Relaxed structures from a DFT study of these cases:
- tetrakis(dimethylamido)hafnium adsorbed on a full inhibitor layer of butanethiol (bound by BuSH + OH* → C4H9S* + H2O; 5.2 per nm²) on amorphous InGaZnO4 with 6.9 OH per nm²
- the reaction [C4H9S]* + Hf(NMe2)4 → NMe2* + [C4H9S]Hf(NMe2)3 (Hf(NMe2)4 = tetrakis(dimethylamido)hafnium) at a full inhibitor layer of butanethiol (bound by BuSH + OH* → C4H9S* + H2O; 5.2 per nm²) on amorphous InGaZnO4 with 6.9 OH per nm²
- the reaction O-H* + Hf(NMe2)4 → O-Hf(NMe2)3* + HNMe2 (Hf(NMe2)4 = tetrakis(dimethylamido)hafnium) at a full inhibitor layer of butanethiol (bound by BuSH + OH* → C4H9S* + H2O; 5.2 per nm²) on amorphous InGaZnO4 with 6.9 OH per nm²
- tetrakis(dimethylamido)hafnium adsorbed on a full inhibitor layer of butanethiol (bound by BuSH + OH* → C4H9S* + H2O; 5.2 per nm²), less one molecule per cell, on amorphous InGaZnO4 with 6.9 OH per nm²
- the reaction O-H* + Hf(NMe2)4 → O-Hf(NMe2)3* + HNMe2 (Hf(NMe2)4 = tetrakis(dimethylamido)hafnium) at a full inhibitor layer of butanethiol (bound by BuSH + OH* → C4H9S* + H2O; 5.2 per nm²), less one molecule per cell, on amorphous InGaZnO4 with 6.9 OH per nm²
- the reaction [C4H9S]* + Hf(NMe2)4 → NMe2* + [C4H9S]Hf(NMe2)3 (Hf(NMe2)4 = tetrakis(dimethylamido)hafnium) at a full inhibitor layer of butanethiol (bound by BuSH + OH* → C4H9S* + H2O; 5.2 per nm²), less one molecule per cell, on amorphous InGaZnO4 with 6.9 OH per nm²

They can include metastable forms and reference structures, such as a clean host or a free molecule. Learned potentials proposed many of the starting structures, and made any amorphous part.

A slab (C24Ga12H62In12O49S6Zn12), relaxed in r2SCAN+rVV10 with the first 49 atoms held:
177
Lattice="10.829 0 0 0.3179 10.7511 0 0 0 32.5" pbc="T T F"
H 6.159 1.301 6.038
H 9.985 6.903 6
O 6.706 1.677 6.732
H 1.831 8.44 6.737
O 10.09 6.826 6.95
O 8.868 9.608 7.05
H 6.772 5.285 7.134
O 2.513 8.651 7.381
H 3.297 10.146 7.561
Zn 3.717 7.121 7.902
Zn 6.086 3.032 8.03
O 6.423 4.947 7.963
O 2.601 5.678 8.016
In 7.698 0.346 8.124
Zn 0.766 6.134 8.088
Ga 9.493 8.29 8.071
O 3.888 10.652 8.162
O 5.386 7.717 8.442
O 4.489 2.702 9.114
O 0.259 7.92 9.051
O 1.716 3.176 9.243
Zn 1.709 9.127 9.236
Ga 4.83 9.322 9.173
O 7.258 2.042 9.269
In 2.622 1.39 9.402
H 9.552 5.044 9.396
O 10.501 5.272 9.447
O 6.345 10.305 9.376
O 8.415 7.617 9.45
In 3.377 4.463 9.578
In 6.727 6.307 9.645
O 9.246 10.389 9.787
O 0.994 0.127 9.881
O 3.435 8.629 10.243
In 5.629 1.426 10.6
O 8.09 4.944 10.619
O 4.987 5.459 10.582
Ga 10.218 0.599 10.681
O 9.913 2.411 10.734
Zn 8.079 2.971 10.749
In 10.23 7.105 10.838
In 7.68 9.351 10.783
In 0.573 3.853 10.89
O 3.678 0.929 11.12
O 2.184 5.177 11.183
Zn 4.381 7.154 11.381
O 6.287 7.765 11.385
O 6.467 2.804 11.964
Zn 2.419 8.977 11.968
O 0.601 8.477 11.809
O 6.646 0.134 11.959
O 10.371 5.421 12.183
Zn 5.66 4.573 12.317
O 8.803 8.278 12.308
O 1.541 2.353 12.369
O 10.02 0.304 12.532
Ga 8.655 4.91 12.598
Ga 2.964 1.221 12.771
O 3.363 7.437 12.957
Ga 10.256 9.281 13.011
Ga 7.127 7.604 13.136
In 2.383 5.486 13.217
O 7.072 5.734 13.156
O 8.737 3.103 13.38
O 2.753 10.285 13.353
In 6.691 1.398 13.553
In 10.658 2.179 13.556
O 4.18 4.534 13.664
O 4.419 1.589 13.855
O 5.965 8.842 13.99
Zn 4.073 8.811 14.199
H 0.929 7.442 14.427
O 1.245 6.514 14.608
O 11.008 8.912 14.624
O 0.755 3.825 14.674
Ga 4.548 3.157 14.826
O 9.069 5.207 14.832
O 7.711 0.178 14.94
O 8.131 7.923 14.906
O 6.417 2.995 14.985
Zn 1.617 10.195 15.02
Ga 8.143 3.603 15.21
O 0.272 1.044 15.293
Ga 7.08 9.397 15.377
Ga 10.884 5.387 15.49
Ga 8.344 6.495 15.993
Zn 9.118 0.791 16.146
O 9.218 2.695 16.339
S 3.326 9.38 16.297
Zn 10.287 8.541 16.354
H 2.349 7.168 16.481
In 0.687 2.692 16.637
H 5.86 0.86 16.692
S 3.403 2.721 16.746
O 10.025 6.736 16.693
O 0.876 4.808 17.093
H 4.022 7.255 17.062
C 3.042 7.742 17.093
S 6.942 5.351 17.232
H 3.155 4.983 17.54
S 6.558 9.353 17.514
C 5.69 0.362 17.647
H 4.827 4.399 17.601
S 10.453 10.231 17.746
H 4.612 0.324 17.802
C 3.793 4.151 17.83
H 0.424 5.149 17.872
H 9.01 4.494 18.147
C 2.562 7.846 18.529
H 7.441 1.213 18.59
C 8.092 4.882 18.59
H 1.627 8.413 18.571
H 5.983 2.174 18.692
C 6.36 1.144 18.759
H 2.313 6.824 18.852
S 0.179 2.375 19.048
H 8.764 6.866 19.012
H 7.6 4.034 19.072
H 8.576 9.473 19.052
C 3.654 3.844 19.311
H 4.559 7.986 19.311
H 3.709 9.508 19.276
C 9.513 9.972 19.294
H 2.449 1.613 19.409
H 4.033 2.84 19.526
C 3.58 8.442 19.494
H 8.984 0.236 19.636
H 1.299 0.313 19.632
H 2.595 3.855 19.592
C 8.365 6.011 19.567
C 1.479 1.371 19.839
H 4.201 5.862 19.835
H 5.508 4.714 19.961
H 7.423 6.34 20.022
H 10.551 8.221 20.027
C 6.059 0.593 20.145
C 4.438 4.845 20.156
H 10.317 5.332 20.186
H 6.772 10.325 20.231
H 4.972 0.5 20.251
C 10.312 9.239 20.354
H 0.436 9.751 20.509
C 9.36 5.596 20.653
H 8.852 3.506 20.925
C 3.177 8.248 20.949
H 7.707 1.527 21.202
H 6.237 2.489 21.18
H 3.022 7.19 21.175
H 2.241 8.762 21.175
C 6.617 1.466 21.258
C 1.468 1.659 21.335
H 9.553 6.461 21.291
H 1.458 2.745 21.484
C 8.887 4.427 21.507
C 4.159 4.69 21.645
H 3.941 8.625 21.632
H 8.671 8.566 21.585
H 3.579 1.475 21.662
C 9.557 9.204 21.682
H 0.528 1.29 21.767
H 7.89 4.614 21.918
H 3.1 4.85 21.862
H 9.184 10.209 21.907
H 3.015 10.736 21.913
H 4.414 3.685 21.992
C 2.654 1.064 22.082
H 6.353 1.085 22.247
H 4.734 5.404 22.237
H 9.566 4.253 22.344
H 10.855 7.734 22.627
C 10.438 8.724 22.828
H 0.451 9.407 22.975
C 2.601 1.356 23.575
H 2.58 2.433 23.761
H 9.884 8.672 23.767
H 1.704 0.926 24.027
H 3.467 0.943 24.096

A slab (C24Ga12H62In12O49S6Zn12), relaxed in r2SCAN+rVV10 with the first 49 atoms held:
177
Lattice="10.829 0 0 0.3179 10.7511 0 0 0 32.5" pbc="T T F"
H 6.159 1.301 6.038
H 9.985 6.903 6
O 6.706 1.677 6.732
H 1.831 8.44 6.737
O 10.09 6.826 6.95
O 8.868 9.608 7.05
H 6.772 5.285 7.134
O 2.513 8.651 7.381
H 3.297 10.146 7.561
Zn 3.717 7.121 7.902
Zn 6.086 3.032 8.03
O 6.423 4.947 7.963
O 2.601 5.678 8.016
In 7.698 0.346 8.124
Zn 0.766 6.134 8.088
Ga 9.493 8.29 8.071
O 3.888 10.652 8.162
O 5.386 7.717 8.442
O 4.489 2.702 9.114
O 0.259 7.92 9.051
O 1.716 3.176 9.243
Zn 1.709 9.127 9.236
Ga 4.83 9.322 9.173
O 7.258 2.042 9.269
In 2.622 1.39 9.402
H 9.552 5.044 9.396
O 10.501 5.272 9.447
O 6.345 10.305 9.376
O 8.415 7.617 9.45
In 3.377 4.463 9.578
In 6.727 6.307 9.645
O 9.246 10.389 9.787
O 0.994 0.127 9.881
O 3.435 8.629 10.243
In 5.629 1.426 10.6
O 8.09 4.944 10.619
O 4.987 5.459 10.582
Ga 10.218 0.599 10.681
O 9.913 2.411 10.734
Zn 8.079 2.971 10.749
In 10.23 7.105 10.838
In 7.68 9.351 10.783
In 0.573 3.853 10.89
O 3.678 0.929 11.12
O 2.184 5.177 11.183
Zn 4.381 7.154 11.381
O 6.287 7.765 11.385
O 6.467 2.804 11.964
Zn 2.419 8.977 11.968
O 0.605 8.482 11.786
O 6.619 0.121 11.96
O 10.374 5.432 12.191
Zn 5.659 4.574 12.32
O 8.808 8.279 12.309
O 1.541 2.37 12.388
O 10.025 0.298 12.531
Ga 8.653 4.914 12.569
Ga 2.956 1.223 12.771
O 3.356 7.443 12.954
Ga 10.273 9.274 13.004
O 7.083 5.74 13.144
Ga 7.144 7.605 13.14
In 2.383 5.514 13.215
O 8.757 3.108 13.335
O 2.744 10.288 13.355
In 6.62 1.375 13.56
In 10.663 2.15 13.574
O 4.174 4.548 13.654
O 4.4 1.616 13.862
O 5.974 8.804 14.01
Zn 4.076 8.804 14.199
H 0.939 7.386 14.478
O 11.039 8.869 14.598
O 1.244 6.454 14.665
Ga 4.541 3.192 14.841
O 0.664 3.768 14.757
O 7.678 0.173 14.924
O 9.008 5.181 14.896
O 8.178 7.941 14.947
O 6.41 3.003 14.982
Zn 1.606 10.18 15.049
Ga 8.16 3.54 15.131
O 0.216 1.003 15.318
Ga 7.072 9.387 15.402
Ga 10.844 5.354 15.561
Ga 8.271 6.466 16.036
Zn 9.054 0.767 16.174
Zn 10.164 8.496 16.252
S 3.372 9.435 16.274
O 9.133 2.668 16.37
H 2.47 7.21 16.637
H 5.971 0.949 16.705
In 0.608 2.645 16.691
S 3.354 2.712 16.719
O 9.969 6.696 16.722
O 0.818 4.757 17.17
S 6.547 5.728 17.157
H 4.127 7.413 17.247
C 3.131 7.863 17.207
S 6.537 9.426 17.535
C 5.781 0.464 17.663
H 3.119 4.921 17.665
S 10.386 10.141 17.702
H 4.703 0.495 17.824
H 4.768 4.28 17.795
C 3.714 4.047 17.926
H 0.351 5.089 17.945
H 8.012 4.098 18.218
H 1.648 8.69 18.486
H 7.588 1.235 18.574
C 7.385 4.916 18.585
C 2.581 8.135 18.597
H 6.178 2.258 18.7
C 6.508 1.212 18.764
H 9.045 6.216 18.891
H 2.312 7.169 19.045
H 8.538 9.388 19.039
H 3.962 9.731 18.962
S 10.834 2.336 19.091
H 6.561 4.467 19.147
C 3.424 3.583 19.337
C 9.529 9.775 19.276
H 2.364 3.329 19.417
H 5.158 7.46 19.362
H 4.004 2.676 19.55
C 8.179 5.869 19.461
C 3.529 8.896 19.522
H 0.933 0.163 19.573
H 9.106 0.006 19.747
H 7.572 6.755 19.68
H 10.438 7.862 19.701
H 2.138 1.414 19.81
C 1.089 1.165 19.974
C 4.637 8.042 20.126
C 6.233 0.691 20.167
H 4.75 5.044 20.222
H 3.064 5.499 20.225
C 10.302 8.835 20.185
H 6.902 10.408 20.248
H 5.149 0.654 20.332
H 2.949 9.348 20.33
C 3.739 4.65 20.375
H 0.474 9.23 20.378
H 8.903 4.155 20.552
H 5.383 8.665 20.625
C 8.62 5.192 20.764
H 4.234 7.349 20.868
H 7.976 1.61 21.079
H 9.53 5.673 21.13
C 6.895 1.551 21.235
H 6.511 2.574 21.198
H 8.655 8.091 21.356
C 0.763 1.229 21.461
H 6.609 4.806 21.508
C 9.577 8.658 21.519
H 10.569 0.87 21.627
H 0.767 2.278 21.779
C 3.593 4.13 21.799
C 7.551 5.242 21.849
H 9.269 9.641 21.895
H 4.274 3.294 21.983
H 2.575 3.774 21.979
H 2.027 10.133 22.048
H 2.756 0.783 22.137
H 7.341 6.274 22.142
H 6.717 1.164 22.24
H 10.855 7.028 22.185
C 1.733 0.439 22.332
H 3.813 4.907 22.535
C 10.448 7.97 22.563
H 7.86 4.694 22.742
H 0.466 8.603 22.837
H 9.887 7.75 23.473
C 1.412 0.576 23.814
H 0.398 0.228 24.027
H 1.476 1.619 24.131
H 2.418 10.746 24.431

A slab (C32Ga12H86HfIn12N4O49S6Zn12), relaxed in r2SCAN+rVV10 with the first 49 atoms held:
214
Lattice="10.829 0 0 0.3179 10.7511 0 0 0 35" pbc="T T F"
H 6.159 1.301 6.038
H 9.985 6.903 6
O 6.706 1.677 6.732
H 1.831 8.44 6.737
O 10.09 6.826 6.95
O 8.868 9.608 7.05
H 6.772 5.285 7.134
O 2.513 8.651 7.381
H 3.297 10.146 7.561
Zn 3.717 7.121 7.902
Zn 6.086 3.032 8.03
O 6.423 4.947 7.963
O 2.601 5.678 8.016
In 7.698 0.346 8.124
Zn 0.766 6.134 8.088
Ga 9.493 8.29 8.071
O 3.888 10.652 8.162
O 5.386 7.717 8.442
O 4.489 2.702 9.114
O 0.259 7.92 9.051
O 1.716 3.176 9.243
Zn 1.709 9.127 9.236
Ga 4.83 9.322 9.173
O 7.258 2.042 9.269
In 2.622 1.39 9.402
H 9.552 5.044 9.396
O 10.501 5.272 9.447
O 6.345 10.305 9.376
O 8.415 7.617 9.45
In 3.377 4.463 9.578
In 6.727 6.307 9.645
O 9.246 10.389 9.787
O 0.994 0.127 9.881
O 3.435 8.629 10.243
In 5.629 1.426 10.6
O 8.09 4.944 10.619
O 4.987 5.459 10.582
Ga 10.218 0.599 10.681
O 9.913 2.411 10.734
Zn 8.079 2.971 10.749
In 10.23 7.105 10.838
In 7.68 9.351 10.783
In 0.573 3.853 10.89
O 3.678 0.929 11.12
O 2.184 5.177 11.183
Zn 4.381 7.154 11.381
O 6.287 7.765 11.385
O 6.467 2.804 11.964
Zn 2.419 8.977 11.968
O 0.607 8.468 11.815
O 6.651 0.136 11.952
O 10.35 5.411 12.181
Zn 5.65 4.566 12.321
O 8.813 8.283 12.3
O 1.539 2.372 12.396
O 10.036 0.303 12.536
Ga 8.635 4.893 12.569
Ga 2.958 1.227 12.765
O 3.381 7.462 12.966
Ga 10.265 9.281 13.017
O 7.071 5.727 13.141
Ga 7.144 7.596 13.137
In 2.415 5.537 13.205
O 8.739 3.089 13.372
O 2.739 10.297 13.36
In 6.668 1.379 13.557
In 10.667 2.147 13.593
O 4.171 4.533 13.671
O 4.435 1.607 13.803
O 5.984 8.849 13.978
Zn 4.094 8.87 14.193
H 0.872 7.458 14.365
O 1.125 6.502 14.493
O 11.025 8.936 14.633
O 0.622 3.781 14.748
Ga 4.541 3.15 14.834
O 7.733 0.165 14.929
O 8.984 5.173 14.928
O 8.155 7.9 14.89
O 6.405 2.96 15.015
Zn 1.636 10.225 15.079
Ga 8.15 3.526 15.175
O 0.246 1.052 15.376
Ga 7.108 9.381 15.362
Ga 10.825 5.404 15.48
Ga 8.242 6.477 16.047
Zn 9.145 0.726 16.156
H 2.24 7.203 16.349
Zn 10.265 8.516 16.335
S 3.365 9.359 16.312
O 9.111 2.64 16.416
S 3.283 2.459 16.606
In 0.556 2.794 16.743
O 9.93 6.727 16.741
H 3.957 7.092 16.744
S 6.375 5.722 16.936
C 3.038 7.651 16.936
H 6.277 0.918 17.016
O 1.032 4.966 16.995
S 6.663 9.285 17.514
H 0.631 5.415 17.747
C 5.932 0.298 17.847
S 10.568 10.177 17.78
H 4.842 0.347 17.86
H 5.037 3.359 17.918
C 3.959 3.315 18.073
H 3.573 4.338 18.085
C 2.709 7.629 18.416
H 7.161 4.095 18.53
C 6.797 5.123 18.618
H 1.864 8.294 18.609
H 2.369 6.611 18.655
H 9.405 1.59 18.794
N 0.306 2.765 18.862
H 8.77 5.874 18.997
H 8.715 9.302 19.042
C 6.541 0.785 19.15
H 7.627 0.795 19.056
H 5.827 5.094 19.117
H 4.72 7.333 19.113
H 4.215 9.003 19.089
H 4.103 1.592 19.346
H 6.25 1.833 19.293
H 9.109 3.232 19.338
H 1.699 4.31 19.269
C 3.87 7.992 19.329
C 9.707 9.662 19.314
H 2.553 2.378 19.422
C 9.836 2.4 19.371
C 3.626 2.573 19.358
C 7.771 5.944 19.441
H 7.485 7.002 19.412
H 10.59 7.707 19.538
C 0.744 3.92 19.614
H 10.843 4.759 19.598
H 9.609 10.573 19.905
C 10.483 8.635 20.112
H 6.747 9.683 20.241
H 0.659 9.012 20.319
H 9.911 2.079 20.427
C 6.462 10.733 20.381
H 5.188 3.517 20.509
H 5.37 10.732 20.483
C 4.104 3.358 20.577
H 3.65 4.358 20.565
H 0.862 3.647 20.676
C 3.493 7.911 20.8
H 7.735 4.335 20.876
C 7.781 5.431 20.888
H 2.697 8.621 21.038
H 3.129 6.913 21.067
H 8.767 7.985 21.236
H 5.662 5.786 21.279
H 8.734 5.679 21.36
H 4.346 8.137 21.444
C 9.78 8.351 21.435
H 7.877 0.464 21.597
C 6.787 0.523 21.65
C 6.637 5.987 21.73
H 10.778 6.443 21.721
H 6.525 1.573 21.81
H 6.726 7.072 21.839
H 4.281 1.687 21.929
C 3.779 2.654 21.883
H 2.707 2.469 21.98
H 9.674 9.288 21.992
C 10.55 7.353 22.285
H 3.434 10.496 22.339
H 6.783 10.712 22.531
H 0.669 7.786 22.612
H 4.106 3.237 22.749
H 6.63 5.551 22.732
H 0.484 4.006 22.91
H 2.126 4.649 22.931
S 0.882 0.319 22.959
H 9.989 7.066 23.178
C 2.935 10.563 23.309
H 7.959 3.287 23.365
H 2.598 8.453 23.424
H 5.097 8.987 23.427
C 1.248 4.449 23.562
H 3.132 0.606 23.86
H 0.864 5.415 23.915
C 3.049 9.238 24.039
H 7.852 0.912 24.095
H 9.213 4.332 24.056
H 4.282 6.732 24.118
C 8.556 3.486 24.267
C 4.5 8.872 24.34
N 9.326 2.326 24.65
N 1.561 3.566 24.671
Hf 0.448 1.887 24.821
C 8.489 1.175 24.947
C 4.643 7.449 24.86
H 3.536 4.257 24.981
H 2.467 9.272 24.966
H 7.86 3.788 25.062
H 5.682 7.201 25.085
H 4.914 9.584 25.064
H 9.104 0.291 25.169
C 2.587 4.122 25.523
H 7.841 1.353 25.818
H 4.057 7.302 25.771
H 2.295 5.11 25.906
H 2.898 0.984 26.057
H 2.774 3.473 26.38
N 0.864 1.04 26.613
C 2.246 0.706 26.893
H 2.701 10.38 27.067
H 9.788 0.938 27.485
C 10.82 0.654 27.699
H 2.617 1.234 27.784
H 0.334 10.319 27.873
H 0.283 1.142 28.639

A slab (C22Ga12H59In12NO49S5Zn12), relaxed in r2SCAN+rVV10 with the first 49 atoms held:
172
Lattice="10.829 0 0 0.3179 10.7511 0 0 0 35" pbc="T T F"
H 6.159 1.301 6.038
H 9.985 6.903 6
O 6.706 1.677 6.732
H 1.831 8.44 6.737
O 10.09 6.826 6.95
O 8.868 9.608 7.05
H 6.772 5.285 7.134
O 2.513 8.651 7.381
H 3.297 10.146 7.561
Zn 3.717 7.121 7.902
Zn 6.086 3.032 8.03
O 6.423 4.947 7.963
O 2.601 5.678 8.016
In 7.698 0.346 8.124
Zn 0.766 6.134 8.088
Ga 9.493 8.29 8.071
O 3.888 10.652 8.162
O 5.386 7.717 8.442
O 4.489 2.702 9.114
O 0.259 7.92 9.051
O 1.716 3.176 9.243
Zn 1.709 9.127 9.236
Ga 4.83 9.322 9.173
O 7.258 2.042 9.269
In 2.622 1.39 9.402
H 9.552 5.044 9.396
O 10.501 5.272 9.447
O 6.345 10.305 9.376
O 8.415 7.617 9.45
In 3.377 4.463 9.578
In 6.727 6.307 9.645
O 9.246 10.389 9.787
O 0.994 0.127 9.881
O 3.435 8.629 10.243
In 5.629 1.426 10.6
O 8.09 4.944 10.619
O 4.987 5.459 10.582
Ga 10.218 0.599 10.681
O 9.913 2.411 10.734
Zn 8.079 2.971 10.749
In 10.23 7.105 10.838
In 7.68 9.351 10.783
In 0.573 3.853 10.89
O 3.678 0.929 11.12
O 2.184 5.177 11.183
Zn 4.381 7.154 11.381
O 6.287 7.765 11.385
O 6.467 2.804 11.964
Zn 2.419 8.977 11.968
O 0.607 8.47 11.811
O 6.646 0.132 11.953
O 10.351 5.413 12.182
Zn 5.649 4.565 12.322
O 8.813 8.283 12.302
O 1.541 2.373 12.399
O 10.036 0.303 12.535
Ga 8.636 4.893 12.569
Ga 2.959 1.226 12.767
O 3.379 7.46 12.965
Ga 10.267 9.282 13.014
O 7.071 5.728 13.141
Ga 7.144 7.596 13.137
In 2.414 5.534 13.206
O 8.741 3.087 13.367
O 2.742 10.294 13.362
In 6.664 1.377 13.556
In 10.669 2.145 13.594
O 4.173 4.535 13.674
O 4.433 1.61 13.808
O 5.984 8.84 13.984
Zn 4.092 8.858 14.198
H 0.88 7.455 14.367
O 1.133 6.501 14.502
O 11.027 8.935 14.629
O 0.618 3.781 14.748
Ga 4.545 3.154 14.839
O 7.732 0.163 14.926
O 8.983 5.17 14.92
O 8.161 7.9 14.9
O 6.408 2.957 15.014
Zn 1.636 10.222 15.083
Ga 8.153 3.522 15.169
O 0.246 1.05 15.379
Ga 7.107 9.381 15.364
Ga 10.824 5.404 15.483
Ga 8.229 6.464 16.045
Zn 9.143 0.725 16.152
Zn 10.234 8.503 16.31
S 3.368 9.36 16.312
O 9.113 2.639 16.412
H 2.216 7.22 16.421
S 3.281 2.46 16.606
In 0.558 2.795 16.741
O 9.92 6.712 16.741
H 3.939 7.095 16.785
S 6.361 5.704 16.931
H 6.267 0.92 17.01
O 1.041 4.965 16.993
C 3.031 7.671 16.982
S 6.67 9.29 17.517
H 0.647 5.416 17.747
C 5.927 0.301 17.845
S 10.549 10.154 17.77
H 4.836 0.34 17.855
H 5.018 3.31 17.981
C 3.935 3.276 18.107
H 3.559 4.302 18.136
H 7.184 4.08 18.51
C 2.731 7.696 18.469
C 6.806 5.102 18.606
H 2.377 6.692 18.745
H 1.901 8.382 18.653
H 9.412 1.557 18.778
N 0.287 2.765 18.865
H 8.773 5.883 18.945
H 7.615 0.837 19.046
H 8.72 9.221 19.032
C 6.529 0.804 19.145
H 5.844 5.057 19.121
H 4.744 7.381 19.149
H 4.279 9.058 19.054
H 4.008 1.508 19.322
H 6.217 1.847 19.28
C 9.808 2.392 19.343
H 9.065 3.206 19.265
H 1.666 4.314 19.303
C 3.915 8.07 19.349
C 9.693 9.628 19.306
H 2.469 2.321 19.367
C 3.548 2.497 19.355
C 7.782 5.942 19.408
H 7.479 6.995 19.375
H 10.797 4.783 19.529
C 0.689 3.942 19.607
H 10.633 7.708 19.571
H 9.542 10.544 19.88
C 10.516 8.65 20.12
H 0.69 9.055 20.278
H 6.807 9.72 20.269
C 6.156 0.006 20.387
H 9.852 2.103 20.409
H 5.383 10.708 20.48
C 3.978 3.214 20.631
H 3.582 4.238 20.627
H 5.071 3.314 20.652
H 0.745 3.704 20.683
C 3.572 8.069 20.832
H 7.825 4.352 20.864
C 7.827 5.449 20.858
H 3.178 7.098 21.149
H 2.812 8.821 21.06
H 5.701 5.719 21.265
H 8.774 5.742 21.316
H 8.859 7.991 21.325
H 4.448 8.289 21.445
C 9.869 8.385 21.476
H 7.85 0.644 21.583
C 6.759 0.602 21.652
C 6.67 5.976 21.699
H 6.406 1.624 21.812
H 10.874 6.486 21.788
H 6.711 7.066 21.773
H 3.895 1.469 21.916
H 2.412 2.42 21.896
C 3.502 2.488 21.882
H 9.748 9.334 22.01
C 10.692 7.423 22.322
H 6.503 0.018 22.538
H 0.837 7.853 22.562
H 6.694 5.571 22.712
H 3.822 3 22.791
H 10.19 7.182 23.261

A molecule (C10H27HfN3S), relaxed in r2SCAN+rVV10:
42
C10H27HfN3S
C 1.625 -4.72 0.094
C 2.212 -3.43 -0.462
C 1.144 -2.504 -1.035
C 1.723 -1.198 -1.552
S 0.45 -0.066 -2.246
H 0.911 -4.508 0.895
H 1.092 -5.273 -0.682
H 2.398 -5.374 0.5
H 2.948 -3.662 -1.24
H 2.761 -2.904 0.328
H 0.61 -3.006 -1.848
H 0.393 -2.283 -0.268
H 2.43 -1.389 -2.362
H 2.284 -0.69 -0.763
Hf -0.477 1.054 -0.256
C -3.207 0.452 -1.116
N -2.343 1.573 -0.792
C -2.998 2.85 -0.957
H -3.558 0.499 -2.156
H -2.67 -0.498 -1.006
H -4.09 0.416 -0.462
H -3.341 2.995 -1.991
H -2.313 3.661 -0.706
H -3.878 2.936 -0.305
C 0.82 -0.44 1.923
N -0.486 -0.166 1.353
C -1.544 -0.861 2.05
H 1.604 0.107 1.385
H 1.075 -1.509 1.874
H 0.878 -0.131 2.976
H -2.513 -0.624 1.608
H -1.407 -1.952 2.006
H -1.58 -0.58 3.111
C 1.163 3.204 1.4
N 0.551 2.736 0.177
C 0.789 3.635 -0.938
H 2.254 3.305 1.296
H 0.773 4.19 1.691
H 0.961 2.513 2.22
H 0.315 3.257 -1.85
H 0.381 4.637 -0.742
H 1.861 3.744 -1.154
